Relaxed structures from a DFT study of these cases:
- Ta in place of one Co atom 0.7 Å below the Si-terminated CoSi2(111) surface
- Ta in place of one Co atom 3.8 Å below the Si-terminated CoSi2(111) surface

They can include metastable forms, forms that only their symmetry keeps from distorting, and reference structures, such as a clean host or a free molecule. Many lattices were held, and may come from another functional. Learned potentials proposed many of the starting structures, and made any amorphous part.

A slab (15 Co, 32 Si and 1 Ta atoms), relaxed in rev-vdW-DF2 with the first 12 atoms held:
48
Lattice="7.5604 0 0 -3.7802 6.5475 0 0 0 24.3" pbc="T T F"
Si 0 2.183 5.5
Si 3.78 2.183 5.5
Si -1.89 5.456 5.5
Si 1.89 5.456 5.5
Co 1.89 1.091 6.272
Co 5.67 1.091 6.272
Co 0 4.365 6.272
Co 3.78 4.365 6.272
Si 0 0 7.043
Si 3.78 0 7.043
Si -1.89 3.274 7.043
Si 1.89 3.274 7.043
Si 1.9 1.086 8.558
Si 5.67 1.091 8.557
Si -0.01 4.359 8.558
Si 3.779 4.377 8.558
Co 0.009 0.018 9.367
Co 1.89 3.274 9.375
Co 5.65 3.273 9.367
Co 0.011 6.53 9.367
Si -0.012 2.197 10.129
Si 3.773 2.165 10.129
Si -1.89 5.456 10.147
Si 1.908 5.459 10.129
Si 0.013 0.064 11.66
Si 1.89 3.274 11.682
Si 5.608 3.253 11.66
Si 0.049 6.504 11.66
Co 3.718 2.097 12.462
Co -0.043 2.279 12.462
Co 1.995 5.445 12.462
Co -1.89 5.456 12.481
Si 1.761 1.082 13.213
Si 3.853 4.258 13.213
Si 0.056 4.481 13.213
Si 5.67 1.091 13.287
Si 3.517 1.935 14.731
Si -0.083 2.534 14.731
Si 2.236 5.352 14.731
Si -1.89 5.456 14.784
Co 1.409 1.074 15.545
Co 4.035 3.957 15.545
Co 0.226 4.79 15.545
Ta 5.67 1.091 15.93
Si 1.89 3.274 16.181
Si 3.301 0.205 16.469
Si -1.473 3.586 16.469
Si 3.842 6.03 16.469

A slab (15 Co, 32 Si and 1 Ta atoms), relaxed in rev-vdW-DF2 with the first 12 atoms held:
48
Lattice="7.5604 0 0 -3.7802 6.5475 0 0 0 24.3" pbc="T T F"
Si 0 2.183 5.5
Si 3.78 2.183 5.5
Si -1.89 5.456 5.5
Si 1.89 5.456 5.5
Co 1.89 1.091 6.272
Co 5.67 1.091 6.272
Co 0 4.365 6.272
Co 3.78 4.365 6.272
Si 0 0 7.043
Si 3.78 0 7.043
Si -1.89 3.274 7.043
Si 1.89 3.274 7.043
Si 5.713 1.074 8.541
Si 3.744 4.336 8.541
Si -0.007 4.411 8.541
Si 1.89 1.091 8.578
Co -1.89 3.274 9.331
Co 3.843 0.046 9.402
Co 1.819 3.305 9.402
Co 3.788 6.47 9.402
Si -0.036 2.122 10.123
Si 3.746 2.243 10.123
Si -1.82 5.455 10.123
Si 1.89 5.456 10.304
Si -1.89 3.273 11.592
Si 3.866 0.188 11.682
Si 1.684 3.254 11.682
Si -3.66 6.379 11.682
Co -0.133 1.943 12.449
Co 3.64 2.418 12.449
Co -1.616 5.46 12.449
Si 1.89 1.091 13.22
Si 5.442 1.373 13.276
Si -0.13 4.026 13.276
Si 4.139 4.421 13.276
Ta 1.89 5.456 13.283
Si -0.03 2.094 14.799
Si 3.72 2.252 14.8
Si -1.799 5.473 14.799
Co 5.602 1.094 15.547
Co 0.032 4.303 15.547
Co 3.818 4.422 15.547
Co 1.891 1.091 15.575
Si 1.891 5.455 15.891
Si -1.889 3.273 16.202
Si 3.668 0.045 16.256
Si 0.097 0.074 16.256
Si 1.907 3.152 16.256

A slab (15 Co, 32 Si and 1 Ta atoms), relaxed in rev-vdW-DF2 with the first 12 atoms held:
48
Lattice="7.5604 0 0 -3.7802 6.5475 0 0 0 24.3" pbc="T T F"
Si 0 2.183 5.5
Si 3.78 2.183 5.5
Si -1.89 5.456 5.5
Si 1.89 5.456 5.5
Co 1.89 1.091 6.272
Co 5.67 1.091 6.272
Co 0 4.365 6.272
Co 3.78 4.365 6.272
Si 0 0 7.043
Si 3.78 0 7.043
Si -1.89 3.274 7.043
Si 1.89 3.274 7.043
Si 5.722 1.078 8.55
Si 1.889 1.103 8.559
Si 3.733 4.326 8.556
Si -0.005 4.412 8.552
Co 3.819 0.079 9.373
Co -1.893 3.279 9.368
Co 1.799 3.272 9.417
Co -3.727 6.48 9.357
Si -1.793 5.455 10.11
Si -0.066 2.089 10.16
Si 3.741 2.266 10.162
Si 1.901 5.484 10.194
Si 5.661 3.24 11.644
Si -3.57 6.373 11.624
Si 3.92 0.289 11.664
Si 1.643 3.107 11.678
Co -1.506 5.507 12.448
Co -0.251 1.819 12.542
Co 3.654 2.443 12.551
Ta 1.927 5.416 12.893
Si -0.111 3.961 13.207
Si 1.867 1.153 13.291
Si 4.223 4.49 13.256
Si 5.395 1.301 13.631
Si -1.862 5.752 14.833
Si -0.147 2.301 14.942
Si 3.674 2.488 14.93
Co 0 4.61 15.376
Co 3.715 4.768 15.434
Si 1.798 5.938 15.353
Co 1.8 1.333 15.638
Co 5.525 1.502 16.019
Si 1.839 3.537 16.187
Si -1.948 3.708 16.307
Si 3.618 0.281 16.445
Si -0.03 0.314 16.48
